Relaxed structures from a DFT study of Cl substituting for Ti at the coincidence interface of C54 TiSi2(001) with bcc Ta(110)

They can include metastable forms and reference structures, such as a clean host or a free molecule. Learned potentials proposed many of the starting structures, and made any amorphous part.

A periodic cell (ClSi72Ta60Ti35), relaxed in r2SCAN with the first 33 atoms held:
168
Lattice="7.1153 4.1324 0 -7.2 12.3972 0 -0.6965 -0.1469 22.2986" pbc="T T T"
Ta 2.035 4.507 18.835
Ta 0.564 1.54 19.219
Ta -2.115 6.433 19.221
Ta 0.659 7.025 19.24
Ta 3.507 7.469 19.218
Ta -0.79 9.544 19.167
Ta -2.353 11.867 19.162
Ta -3.794 14.383 19.241
Ta -1.022 14.981 19.207
Ta -0.773 4.052 19.287
Ta 4.842 4.965 19.277
Ta -3.633 8.828 19.296
Ta 0.491 12.584 19.294
Ta 2.095 10.055 19.424
Ta -5.242 11.346 19.424
Si 4.44 3.232 21.324
Si -0.367 5.791 21.334
Si -2.848 10.268 21.32
Si -0.292 11.151 21.319
Si 2.057 1.671 21.457
Si -0.278 2.968 21.527
Ti 2.036 4.512 21.451
Si 4.355 6.055 21.519
Si -3.042 7.256 21.472
Si 2.013 7.353 21.452
Si -0.079 14.169 21.454
Ti -0.282 0.277 21.595
Ti -2.762 4.611 21.595
Ti -0.439 8.493 21.567
Ti -2.695 12.928 21.564
Ti -5.122 8.642 21.68
Si 1.973 9.988 21.915
Si -5.097 11.433 21.916
Si 3.973 3.999 1.297
Si 1.48 5.327 1.297
Ti -0.868 6.709 1.338
Ti -0.879 15.016 1.306
Ti 1.569 2.579 1.393
Si -0.781 3.968 1.385
Si 6.234 5.371 1.364
Ti 3.884 6.751 1.39
Si 1.53 8.114 1.377
Si -0.939 9.444 1.368
Si -0.81 12.268 1.353
Si -3.277 13.606 1.374
Si -3.211 8.122 1.484
Si 3.896 9.456 1.52
Ti -3.167 10.839 1.527
Ti 1.419 10.873 1.519
Si -5.641 12.271 1.513
Si 1.459 13.596 1.462
Ti -0.861 2.599 3.546
Ti 3.898 2.616 3.504
Si 1.555 4.011 3.506
Si 6.304 3.996 3.483
Si -0.906 5.332 3.537
Si 3.838 5.324 3.484
Ti 1.498 6.714 3.499
Si -0.841 8.124 3.53
Ti -0.872 10.865 3.538
Si -0.92 13.621 3.473
Si 1.492 1.241 3.578
Ti -3.234 6.721 3.605
Si 3.916 8.104 3.59
Si 1.469 9.428 3.575
Si -3.267 9.454 3.629
Ti -5.623 10.861 3.582
Si -3.234 12.279 3.57
Si 1.536 12.263 3.583
Ti 5.072 4.687 5.618
Si 2.726 6.053 5.625
Si -6.891 11.611 5.614
Ti 0.28 12.933 5.636
Si -2.074 14.277 5.597
Si 0.366 1.952 5.707
Si -2.097 3.28 5.724
Si 2.665 3.271 5.658
Ti 0.329 4.654 5.668
Si -4.471 7.429 5.666
Si 0.277 7.413 5.658
Ti 2.685 8.789 5.721
Si -4.414 10.201 5.704
Si 0.347 10.182 5.692
Si -2.116 11.529 5.691
Ti -4.473 12.939 5.67
Si -2.005 6.03 5.756
Ti -2.061 8.772 5.765
Si 5.104 3.23 7.634
Si 0.249 14.389 7.643
Si 0.28 6.121 7.723
Ti 0.331 0.529 7.846
Si 2.744 1.922 7.821
Ti 2.579 4.675 7.79
Si 5.082 6.035 7.803
Si 2.557 7.297 7.827
Ti -4.338 8.794 7.799
Si 2.685 10.27 7.762
Si -4.519 11.564 7.801
Si 0.256 11.564 7.782
Ti -2.093 12.957 7.834
Si 0.21 3.292 7.916
Si -1.906 7.319 7.92
Ti 0.366 8.835 7.909
Si -2.012 10.222 7.901
Ti -2.128 4.648 7.989
Si 4.038 3.879 9.58
Si -5.806 9.562 9.572
Si 2.67 8.781 9.762
Ti 1.449 2.336 9.937
Ti 1.502 11.031 9.92
Ti -3.266 11.191 9.907
Ti -0.919 14.984 9.85
Ti 3.847 6.54 9.964
Si -2.875 6.627 10.043
Si 6.112 5.22 10.081
Si -5.727 12.062 10.125
Si -0.735 12.353 10.092
Si -3.237 13.81 10.139
Si -0.895 3.847 10.197
Si -1.018 9.791 10.168
Si 2.017 4.743 10.489
Si -3.715 8.804 10.465
Cl 0.124 7.14 10.577
Ta 4.178 3.517 12.099
Ta -2.885 4.838 12.077
Ta -5.796 9.872 12.095
Ta -1.547 7.898 12.23
Ta 1.376 8.557 12.175
Ta -1.438 2.413 12.291
Ta -0.081 5.438 12.291
Ta -0.146 10.984 12.302
Ta -7.258 12.341 12.306
Ta -4.428 12.877 12.257
Ta -1.608 13.441 12.309
Ta -4.361 7.272 12.398
Ta -2.931 10.334 12.415
Ta 1.368 3.041 12.48
Ta 2.815 6.074 12.502
Ta 0.628 1.406 14.65
Ta -0.787 3.953 14.615
Ta 2.073 4.489 14.626
Ta 4.914 5.032 14.575
Ta -2.204 6.41 14.569
Ta 0.635 7.017 14.557
Ta 3.528 7.602 14.621
Ta -0.819 9.442 14.621
Ta 2.014 10.001 14.64
Ta -5.143 11.323 14.596
Ta -2.283 11.928 14.64
Ta 0.593 12.485 14.597
Ta -3.701 14.387 14.576
Ta -0.878 14.947 14.61
Ta -3.691 8.88 14.66
Ta -1.5 2.433 16.924
Ta 1.315 2.918 16.866
Ta 4.192 3.506 16.878
Ta -2.912 4.936 16.898
Ta -0.091 5.498 16.884
Ta 2.814 6.079 16.855
Ta -1.508 7.94 16.89
Ta 1.342 8.552 16.919
Ta -3.014 10.393 16.92
Ta -0.117 10.988 16.916
Ta -7.302 12.325 16.899
Ta -4.459 12.832 16.925
Ta -1.604 13.444 16.884
Ta -4.398 7.387 16.962
Ta -5.841 9.863 16.956

A periodic cell (ClSi72Ta60Ti35), relaxed in r2SCAN with the first 33 atoms held:
168
Lattice="7.1153 4.1324 0 -7.2 12.3972 0 -0.6965 -0.1469 22.2986" pbc="T T T"
Ta 2.035 4.507 18.835
Ta 0.564 1.54 19.219
Ta -2.115 6.433 19.221
Ta 0.659 7.025 19.24
Ta 3.507 7.469 19.218
Ta -0.79 9.544 19.167
Ta -2.353 11.867 19.162
Ta -3.794 14.383 19.241
Ta -1.022 14.981 19.207
Ta -0.773 4.052 19.287
Ta 4.842 4.965 19.277
Ta -3.633 8.828 19.296
Ta 0.491 12.584 19.294
Ta 2.095 10.055 19.424
Ta -5.242 11.346 19.424
Si 4.44 3.232 21.324
Si -0.367 5.791 21.334
Si -2.848 10.268 21.32
Si -0.292 11.151 21.319
Si 2.057 1.671 21.457
Si -0.278 2.968 21.527
Ti 2.036 4.512 21.451
Si 4.355 6.055 21.519
Si -3.042 7.256 21.472
Si 2.013 7.353 21.452
Si -0.079 14.169 21.454
Ti -0.282 0.277 21.595
Ti -2.762 4.611 21.595
Ti -0.439 8.493 21.567
Ti -2.695 12.928 21.564
Ti -5.122 8.642 21.68
Si 1.973 9.988 21.915
Si -5.097 11.433 21.916
Si 3.962 3.987 1.315
Si 1.472 5.309 1.304
Ti -0.876 6.69 1.325
Ti -0.887 15.009 1.322
Ti 1.556 2.569 1.414
Si -0.789 3.95 1.389
Si 6.22 5.345 1.38
Ti 3.873 6.733 1.393
Si 1.518 8.1 1.376
Si -0.95 9.438 1.356
Si -0.821 12.272 1.366
Si -3.286 13.605 1.386
Si -3.22 8.116 1.479
Si 3.889 9.444 1.517
Ti -3.178 10.844 1.529
Ti 1.408 10.872 1.516
Si -5.642 12.261 1.526
Si 1.448 13.593 1.471
Ti 3.886 2.606 3.538
Si 1.536 3.999 3.545
Si 6.316 3.969 3.526
Si -0.919 5.314 3.543
Si 3.822 5.307 3.501
Ti 1.489 6.698 3.504
Si -0.861 8.092 3.493
Ti -0.919 10.857 3.526
Si -0.949 13.604 3.502
Si 1.483 1.214 3.608
Ti -0.874 2.581 3.559
Ti -3.275 6.714 3.596
Si 3.898 8.09 3.578
Si 1.439 9.423 3.558
Si -3.329 9.454 3.6
Ti -5.656 10.848 3.609
Si -3.263 12.28 3.601
Si 1.49 12.253 3.608
Ti 5.06 4.66 5.635
Si 0.247 7.395 5.643
Ti -2.076 8.795 5.645
Si 0.3 10.192 5.648
Si -2.103 14.227 5.641
Si 0.339 1.914 5.721
Si 2.651 3.256 5.688
Ti 0.299 4.671 5.743
Si -2.041 6.031 5.711
Si 2.696 6.055 5.664
Si -4.483 7.423 5.705
Si 4.998 7.405 5.716
Ti 2.651 8.765 5.684
Si -4.416 10.162 5.746
Si -2.152 11.501 5.731
Ti 0.257 12.923 5.697
Si 0.21 15.632 5.719
Ti -4.508 12.876 5.75
Si 5.135 3.189 7.65
Si -2.059 7.459 7.725
Si 2.62 10.164 7.743
Ti 2.51 4.681 7.817
Si 5.051 6.042 7.784
Si 2.568 7.352 7.839
Ti 0.267 8.864 7.789
Si 0.208 11.537 7.811
Ti 0.323 0.502 7.875
Si 2.713 1.904 7.851
Si 0.189 3.235 7.914
Si 0.149 6.163 7.854
Ti -4.419 8.739 7.916
Si -2.106 10.185 7.89
Si -4.459 11.444 7.934
Ti -2.083 12.923 7.934
Si 0.358 14.252 7.864
Ti -2.163 4.642 7.989
Si 4.04 3.971 9.556
Si -3.14 6.946 9.836
Si 2.965 8.744 9.915
Ti 1.409 10.632 9.866
Ti -0.948 15.046 9.877
Ti 1.413 2.33 9.967
Ti 3.878 6.5 9.977
Ti 1.018 7.178 9.979
Si -0.161 12.659 10.012
Si 6.108 5.201 10.13
Si -1.066 5.944 10.061
Si -5.677 12.092 10.062
Si -3.32 13.974 10.132
Si -0.91 3.643 10.213
Si -0.717 9.308 10.268
Si -2.397 11.78 10.282
Si 1.943 4.768 10.502
Cl -4.334 9.348 10.452
Ta 4.233 3.629 12.093
Ta -2.794 4.863 12.214
Ta -4.344 7.415 12.211
Ta -1.43 7.753 12.156
Ta 1.424 8.623 12.247
Ta -5.957 9.92 12.158
Ta -2.893 10.268 12.215
Ta -0.104 11.04 12.193
Ta -4.356 12.861 12.223
Ta 0.013 5.398 12.312
Ta -7.183 12.364 12.294
Ta -1.577 13.49 12.256
Ta -1.416 2.396 12.384
Ta 1.454 3.024 12.52
Ta 2.804 6.144 12.496
Ta 4.941 5.034 14.605
Ta -2.178 6.436 14.573
Ta 0.662 7.035 14.597
Ta 3.558 7.619 14.648
Ta -3.656 8.889 14.552
Ta -0.791 9.458 14.56
Ta 2.056 10.047 14.572
Ta -5.108 11.324 14.589
Ta -2.242 11.896 14.56
Ta 0.612 12.498 14.567
Ta -3.666 14.368 14.563
Ta -0.841 14.937 14.587
Ta 0.663 1.395 14.671
Ta -0.749 3.96 14.654
Ta 2.115 4.497 14.655
Ta -1.489 2.43 16.941
Ta 1.334 2.907 16.872
Ta 4.218 3.498 16.874
Ta -2.903 4.952 16.915
Ta -0.079 5.504 16.895
Ta 2.823 6.09 16.87
Ta -4.381 7.398 16.929
Ta -1.492 7.953 16.869
Ta 1.357 8.583 16.915
Ta -5.822 9.854 16.943
Ta -2.985 10.384 16.879
Ta -0.103 11 16.89
Ta -7.277 12.314 16.91
Ta -4.436 12.819 16.918
Ta -1.588 13.432 16.863

A periodic cell (ClSi72Ta60Ti35), relaxed in r2SCAN with the first 33 atoms held:
168
Lattice="7.1153 4.1324 0 -7.2 12.3972 0 -0.6965 -0.1469 22.2986" pbc="T T T"
Ta 2.035 4.507 18.835
Ta 0.564 1.54 19.219
Ta -2.115 6.433 19.221
Ta 0.659 7.025 19.24
Ta 3.507 7.469 19.218
Ta -0.79 9.544 19.167
Ta -2.353 11.867 19.162
Ta -3.794 14.383 19.241
Ta -1.022 14.981 19.207
Ta -0.773 4.052 19.287
Ta 4.842 4.965 19.277
Ta -3.633 8.828 19.296
Ta 0.491 12.584 19.294
Ta 2.095 10.055 19.424
Ta -5.242 11.346 19.424
Si 4.44 3.232 21.324
Si -0.367 5.791 21.334
Si -2.848 10.268 21.32
Si -0.292 11.151 21.319
Si 2.057 1.671 21.457
Si -0.278 2.968 21.527
Ti 2.036 4.512 21.451
Si 4.355 6.055 21.519
Si -3.042 7.256 21.472
Si 2.013 7.353 21.452
Si -0.079 14.169 21.454
Ti -0.282 0.277 21.595
Ti -2.762 4.611 21.595
Ti -0.439 8.493 21.567
Ti -2.695 12.928 21.564
Ti -5.122 8.642 21.68
Si 1.973 9.988 21.915
Si -5.097 11.433 21.916
Si 3.98 3.992 1.293
Si 1.487 5.32 1.288
Ti -0.859 6.704 1.331
Si -0.801 12.27 1.347
Ti -0.874 15.013 1.304
Ti 1.574 2.569 1.388
Si -0.775 3.959 1.375
Si 6.237 5.361 1.363
Ti 3.888 6.745 1.386
Si 1.535 8.114 1.368
Si -0.927 9.448 1.364
Si -3.269 13.602 1.376
Si -3.207 8.12 1.483
Si 3.904 9.454 1.517
Ti -3.159 10.836 1.527
Ti 1.427 10.876 1.515
Si -5.637 12.262 1.515
Si 1.465 13.593 1.466
Ti -0.837 2.59 3.531
Ti 3.922 2.61 3.504
Si 1.585 4 3.487
Si 6.327 3.988 3.489
Si -0.886 5.322 3.527
Si 3.862 5.314 3.486
Ti 1.529 6.705 3.474
Si -0.829 8.125 3.509
Ti -0.851 10.869 3.524
Si -0.898 13.619 3.474
Si 1.522 1.227 3.572
Ti -3.206 6.714 3.603
Si 3.947 8.1 3.585
Si -3.244 9.449 3.638
Si 1.498 9.427 3.559
Ti -5.597 10.853 3.59
Si -3.209 12.276 3.574
Si 1.57 12.258 3.586
Si 2.683 3.253 5.649
Ti 0.355 4.615 5.64
Ti 5.084 4.671 5.627
Si 2.747 6.052 5.62
Si 0.337 7.435 5.587
Si -6.873 11.577 5.622
Ti 0.31 12.932 5.633
Si -2.06 14.259 5.598
Si 0.365 1.911 5.683
Si -2.079 3.244 5.715
Si -4.434 7.409 5.686
Ti 2.711 8.783 5.707
Si -4.378 10.19 5.721
Si 0.381 10.206 5.653
Si -2.088 11.515 5.7
Ti -4.456 12.914 5.682
Si -1.97 6.027 5.769
Ti -2.011 8.767 5.768
Si 5.143 3.208 7.644
Si 0.312 6.097 7.577
Si 0.294 14.353 7.669
Ti 0.356 0.513 7.824
Si 2.78 1.913 7.806
Si 0.188 3.196 7.848
Ti 2.559 4.66 7.787
Ti -4.26 8.773 7.811
Ti 0.369 8.847 7.764
Si 2.751 10.236 7.804
Si 0.33 11.571 7.786
Ti -2.054 12.935 7.838
Si 4.968 6.004 7.861
Si 2.675 7.316 7.858
Si -1.906 10.226 7.909
Si -4.459 11.549 7.853
Ti -2.082 4.652 7.976
Si -1.949 7.308 8.018
Si 4.067 3.913 9.589
Si -5.677 9.578 9.601
Ti 0.542 6.965 9.85
Si 2.449 8.759 9.761
Ti -0.909 14.942 9.846
Ti 1.497 2.29 9.913
Ti 1.566 11.079 9.94
Si -0.833 0.983 10.037
Ti -3.143 11.096 9.959
Si -0.385 4.152 10.146
Si -5.71 12.036 10.131
Si -0.667 12.344 10.056
Si -3.238 13.782 10.124
Si -0.641 9.436 10.174
Si -1.95 6.143 10.306
Si -3.54 8.604 10.393
Si 1.972 4.744 10.469
Cl 4.137 7.014 10.734
Ta 4.137 3.457 12.099
Ta -5.857 9.834 12.109
Ta -1.515 7.897 12.236
Ta 1.242 8.588 12.177
Ta -1.271 2.427 12.3
Ta -2.996 4.881 12.273
Ta -0.076 5.546 12.327
Ta -0.199 10.981 12.258
Ta -7.289 12.31 12.313
Ta -4.441 12.854 12.256
Ta -1.641 13.403 12.282
Ta -4.402 7.333 12.442
Ta 1.377 3.101 12.469
Ta 2.741 6.117 12.455
Ta -3.014 10.295 12.458
Ta 4.9 5.051 14.548
Ta 0.609 1.424 14.635
Ta -0.799 3.978 14.62
Ta 2.058 4.516 14.636
Ta -2.239 6.436 14.612
Ta 0.609 7.04 14.593
Ta 3.49 7.595 14.633
Ta -0.858 9.467 14.621
Ta -5.183 11.341 14.603
Ta -2.321 11.94 14.643
Ta 0.539 12.486 14.605
Ta -3.732 14.392 14.569
Ta -0.915 14.95 14.604
Ta -3.74 8.893 14.668
Ta 1.968 10.011 14.651
Ta -1.512 2.434 16.922
Ta 1.296 2.926 16.867
Ta 4.18 3.52 16.867
Ta -2.931 4.938 16.916
Ta -0.107 5.502 16.891
Ta 2.802 6.09 16.86
Ta -1.533 7.944 16.906
Ta 1.321 8.566 16.934
Ta -3.035 10.405 16.92
Ta -0.139 11.004 16.92
Ta -7.318 12.334 16.9
Ta -4.48 12.843 16.924
Ta -1.622 13.453 16.884
Ta -4.42 7.392 16.975
Ta -5.866 9.874 16.962

A periodic cell (ClSi72Ta60Ti35), relaxed in r2SCAN with the first 33 atoms held:
168
Lattice="7.1153 4.1324 0 -7.2 12.3972 0 -0.6965 -0.1469 22.2986" pbc="T T T"
Ta 2.035 4.507 18.835
Ta 0.564 1.54 19.219
Ta -2.115 6.433 19.221
Ta 0.659 7.025 19.24
Ta 3.507 7.469 19.218
Ta -0.79 9.544 19.167
Ta -2.353 11.867 19.162
Ta -3.794 14.383 19.241
Ta -1.022 14.981 19.207
Ta -0.773 4.052 19.287
Ta 4.842 4.965 19.277
Ta -3.633 8.828 19.296
Ta 0.491 12.584 19.294
Ta 2.095 10.055 19.424
Ta -5.242 11.346 19.424
Si 4.44 3.232 21.324
Si -0.367 5.791 21.334
Si -2.848 10.268 21.32
Si -0.292 11.151 21.319
Si 2.057 1.671 21.457
Si -0.278 2.968 21.527
Ti 2.036 4.512 21.451
Si 4.355 6.055 21.519
Si -3.042 7.256 21.472
Si 2.013 7.353 21.452
Si -0.079 14.169 21.454
Ti -0.282 0.277 21.595
Ti -2.762 4.611 21.595
Ti -0.439 8.493 21.567
Ti -2.695 12.928 21.564
Ti -5.122 8.642 21.68
Si 1.973 9.988 21.915
Si -5.097 11.433 21.916
Si 3.995 4.012 1.289
Si 1.501 5.344 1.285
Ti -0.846 6.727 1.326
Ti -0.859 15.034 1.312
Ti 1.59 2.587 1.386
Si -0.759 3.982 1.374
Si 6.252 5.382 1.368
Ti 3.903 6.768 1.388
Si 1.544 8.134 1.369
Si -0.913 9.468 1.367
Si -0.788 12.294 1.353
Si -3.259 13.618 1.376
Si -3.193 8.141 1.486
Si 3.916 9.479 1.521
Ti -3.145 10.86 1.529
Ti 1.442 10.897 1.521
Si -5.619 12.28 1.519
Si 1.481 13.617 1.474
Ti -0.814 2.617 3.54
Ti 3.96 2.637 3.495
Si 1.607 4.027 3.464
Si 6.361 4.016 3.502
Si 3.896 5.339 3.482
Si -0.875 5.352 3.516
Ti 1.554 6.728 3.478
Si -0.811 8.147 3.508
Ti -0.83 10.892 3.529
Si -0.88 13.645 3.489
Si 1.554 1.251 3.581
Ti -3.188 6.739 3.615
Si 3.972 8.127 3.59
Si -3.224 9.48 3.64
Si 1.523 9.45 3.566
Ti -5.578 10.882 3.606
Si -3.178 12.307 3.581
Si 1.585 12.283 3.595
Si 2.725 3.329 5.603
Ti 0.384 4.661 5.599
Ti 5.134 4.721 5.64
Si 2.791 6.095 5.606
Si 0.352 7.476 5.588
Ti 0.339 12.974 5.649
Si -2.04 14.327 5.623
Si 0.421 1.961 5.697
Si -2.024 3.296 5.745
Si -4.408 7.44 5.703
Ti 2.749 8.816 5.721
Si -4.346 10.226 5.724
Si 0.406 10.234 5.659
Si -6.828 11.636 5.661
Si -2.053 11.555 5.701
Ti -4.413 12.976 5.705
Si -1.931 6.057 5.793
Ti -1.993 8.798 5.758
Si 0.323 6.112 7.564
Si 2.772 2.121 7.729
Si 5.289 3.305 7.667
Si 0.389 14.394 7.69
Si 0.32 3.279 7.797
Ti 2.607 4.74 7.76
Si 2.62 7.353 7.834
Ti -4.236 8.806 7.82
Ti 0.415 8.879 7.781
Si 2.803 10.277 7.83
Si 0.351 11.576 7.783
Ti -2.048 12.982 7.846
Ti 0.419 0.576 7.94
Si 5.194 6.055 7.867
Si -1.871 10.246 7.894
Si -4.421 11.58 7.873
Ti -2.031 4.652 8.041
Si -1.929 7.363 8.043
Si 3.911 3.68 9.536
Si -5.737 9.374 9.634
Ti 0.571 6.998 9.823
Si 2.684 8.774 9.833
Ti -3.099 11.075 9.941
Ti -0.814 14.992 9.862
Ti 3.838 6.549 9.974
Ti 1.548 11.014 9.964
Si -0.714 12.346 10.12
Cl 1.505 1.701 10.236
Si 5.822 5.036 10.23
Si -0.646 9.426 10.191
Si -2.965 13.689 10.157
Si -1.01 3.912 10.327
Si -1.947 6.239 10.33
Si -5.581 11.65 10.254
Si 1.888 4.764 10.377
Si -3.489 8.554 10.37
Ta 4.144 3.582 12.09
Ta -2.996 4.829 12.22
Ta -0.133 5.465 12.245
Ta 1.284 8.558 12.161
Ta -5.891 9.71 12.184
Ta -4.453 12.87 12.235
Ta -1.576 2.382 12.345
Ta 1.248 3.008 12.288
Ta -1.488 7.901 12.261
Ta -0.22 10.948 12.294
Ta -7.313 12.25 12.339
Ta 2.669 6.083 12.433
Ta -4.373 7.277 12.411
Ta -1.649 13.419 12.367
Ta -3.057 10.281 12.466
Ta -3.778 14.395 14.543
Ta 0.578 1.437 14.58
Ta -0.823 3.96 14.598
Ta 2.009 4.483 14.578
Ta 4.838 5.016 14.59
Ta -2.248 6.405 14.61
Ta 0.585 7.004 14.574
Ta 3.471 7.579 14.621
Ta -0.86 9.449 14.629
Ta 1.962 9.989 14.643
Ta -5.194 11.338 14.606
Ta 0.525 12.458 14.622
Ta -0.934 14.943 14.631
Ta -3.748 8.876 14.669
Ta -2.35 11.915 14.656
Ta 1.28 2.921 16.844
Ta 2.776 6.069 16.843
Ta -1.525 2.429 16.921
Ta 4.156 3.503 16.866
Ta -2.939 4.93 16.918
Ta -0.123 5.487 16.878
Ta -1.531 7.939 16.901
Ta 1.321 8.549 16.923
Ta -3.049 10.403 16.921
Ta -0.142 10.994 16.924
Ta -7.325 12.331 16.894
Ta -4.492 12.847 16.916
Ta -1.635 13.448 16.892
Ta -4.419 7.385 16.977
Ta -5.871 9.868 16.964

A periodic cell (ClSi72Ta60Ti35), relaxed in r2SCAN with the first 33 atoms held:
168
Lattice="7.1153 4.1324 0 -7.2 12.3972 0 -0.6965 -0.1469 22.2986" pbc="T T T"
Ta 2.035 4.507 18.835
Ta 0.564 1.54 19.219
Ta -2.115 6.433 19.221
Ta 0.659 7.025 19.24
Ta 3.507 7.469 19.218
Ta -0.79 9.544 19.167
Ta -2.353 11.867 19.162
Ta -3.794 14.383 19.241
Ta -1.022 14.981 19.207
Ta -0.773 4.052 19.287
Ta 4.842 4.965 19.277
Ta -3.633 8.828 19.296
Ta 0.491 12.584 19.294
Ta 2.095 10.055 19.424
Ta -5.242 11.346 19.424
Si 4.44 3.232 21.324
Si -0.367 5.791 21.334
Si -2.848 10.268 21.32
Si -0.292 11.151 21.319
Si 2.057 1.671 21.457
Si -0.278 2.968 21.527
Ti 2.036 4.512 21.451
Si 4.355 6.055 21.519
Si -3.042 7.256 21.472
Si 2.013 7.353 21.452
Si -0.079 14.169 21.454
Ti -0.282 0.277 21.595
Ti -2.762 4.611 21.595
Ti -0.439 8.493 21.567
Ti -2.695 12.928 21.564
Ti -5.122 8.642 21.68
Si 1.973 9.988 21.915
Si -5.097 11.433 21.916
Si 3.972 3.986 1.292
Si 1.479 5.316 1.286
Ti -0.87 6.699 1.329
Ti -0.88 15.008 1.307
Ti 1.568 2.563 1.388
Si -0.781 3.956 1.381
Si 6.233 5.357 1.366
Ti 3.881 6.742 1.385
Si 1.527 8.11 1.371
Si -0.935 9.441 1.359
Si -0.808 12.269 1.352
Si -3.276 13.598 1.376
Si -3.216 8.114 1.488
Si 3.894 9.449 1.517
Ti -3.165 10.833 1.53
Ti 1.419 10.872 1.515
Si -5.641 12.259 1.517
Si 1.459 13.591 1.468
Ti -0.855 2.584 3.545
Ti 3.912 2.605 3.503
Si 1.566 3.993 3.484
Si 6.321 3.978 3.492
Si -0.916 5.32 3.522
Si 3.854 5.309 3.472
Ti 1.501 6.696 3.477
Si -0.852 8.12 3.513
Ti -0.869 10.861 3.518
Si -0.908 13.61 3.483
Si 1.508 1.225 3.58
Ti -3.229 6.707 3.606
Si 3.918 8.094 3.581
Si -3.259 9.446 3.641
Si 1.466 9.421 3.563
Ti -5.608 10.852 3.595
Si -3.222 12.276 3.575
Si 1.548 12.26 3.592
Si 2.659 3.242 5.646
Ti 0.315 4.603 5.619
Ti 5.074 4.667 5.614
Si 2.714 6.009 5.592
Si 0.293 7.407 5.59
Si -6.874 11.578 5.644
Si -2.061 14.272 5.597
Si 0.365 1.919 5.708
Si -4.463 7.404 5.688
Si 5.004 7.393 5.717
Ti 2.682 8.768 5.697
Si -4.393 10.197 5.722
Si 0.363 10.215 5.663
Si -2.077 11.53 5.692
Ti -4.46 12.917 5.686
Ti 0.304 12.926 5.663
Si -2.022 6.01 5.797
Ti -2.038 8.768 5.78
Si 5.119 3.228 7.646
Si 0.222 6.032 7.582
Si 0.3 14.36 7.692
Si 2.75 1.912 7.823
Ti 2.527 4.649 7.776
Si 5.041 6.002 7.796
Si 2.539 7.229 7.761
Ti -4.266 8.794 7.806
Ti 0.328 8.817 7.766
Si 2.624 10.243 7.803
Ti -2.06 12.958 7.823
Ti 0.34 0.522 7.857
Si 0.166 3.26 7.9
Si -1.909 10.269 7.872
Si -4.459 11.553 7.854
Si 0.442 11.566 7.888
Ti -2.232 4.637 8.03
Si -2.036 7.313 8.036
Si 3.96 3.858 9.568
Si -5.697 9.518 9.641
Si 2.492 8.65 9.655
Ti 0.474 6.974 9.816
Ti -0.882 15.024 9.847
Ti 1.419 2.295 9.936
Ti 3.788 6.508 9.941
Ti -3.113 11.155 9.944
Si -0.758 12.413 10.001
Si 6.034 5.221 10.065
Si -5.626 12.022 10.124
Si -3.206 13.801 10.126
Si -0.922 3.9 10.212
Si -1.016 9.343 10.17
Si -1.998 6.221 10.344
Si 1.834 4.759 10.44
Si -3.485 8.706 10.412
Cl 1.535 10.642 10.75
Ta 4.166 3.564 12.074
Ta -5.778 9.983 12.134
Ta -2.936 4.786 12.224
Ta 1.307 8.522 12.17
Ta -1.5 2.413 12.277
Ta -0.128 5.479 12.264
Ta -1.501 7.872 12.305
Ta -0.289 10.996 12.263
Ta -7.248 12.388 12.271
Ta -4.426 12.934 12.256
Ta -1.584 13.461 12.279
Ta 1.33 3.075 12.462
Ta 2.714 6.083 12.454
Ta -4.301 7.381 12.479
Ta -2.988 10.332 12.483
Ta 0.609 1.427 14.64
Ta -0.804 3.958 14.611
Ta 2.061 4.507 14.617
Ta 4.888 5.047 14.568
Ta -2.227 6.411 14.623
Ta 0.607 7.02 14.583
Ta 3.498 7.59 14.624
Ta -0.825 9.478 14.633
Ta 2.001 10.019 14.648
Ta -5.157 11.379 14.599
Ta -2.292 11.968 14.635
Ta 0.565 12.502 14.58
Ta -3.713 14.419 14.564
Ta -0.888 14.976 14.588
Ta -3.701 8.922 14.701
Ta -1.508 2.432 16.925
Ta 1.3 2.932 16.861
Ta 4.188 3.517 16.87
Ta -2.922 4.932 16.92
Ta -0.103 5.5 16.891
Ta 2.794 6.082 16.851
Ta -1.516 7.952 16.907
Ta 1.332 8.562 16.922
Ta -3.022 10.42 16.93
Ta -0.118 11.012 16.916
Ta -7.307 12.336 16.896
Ta -4.466 12.854 16.922
Ta -1.603 13.459 16.878
Ta -4.407 7.395 16.978
Ta -5.851 9.877 16.958
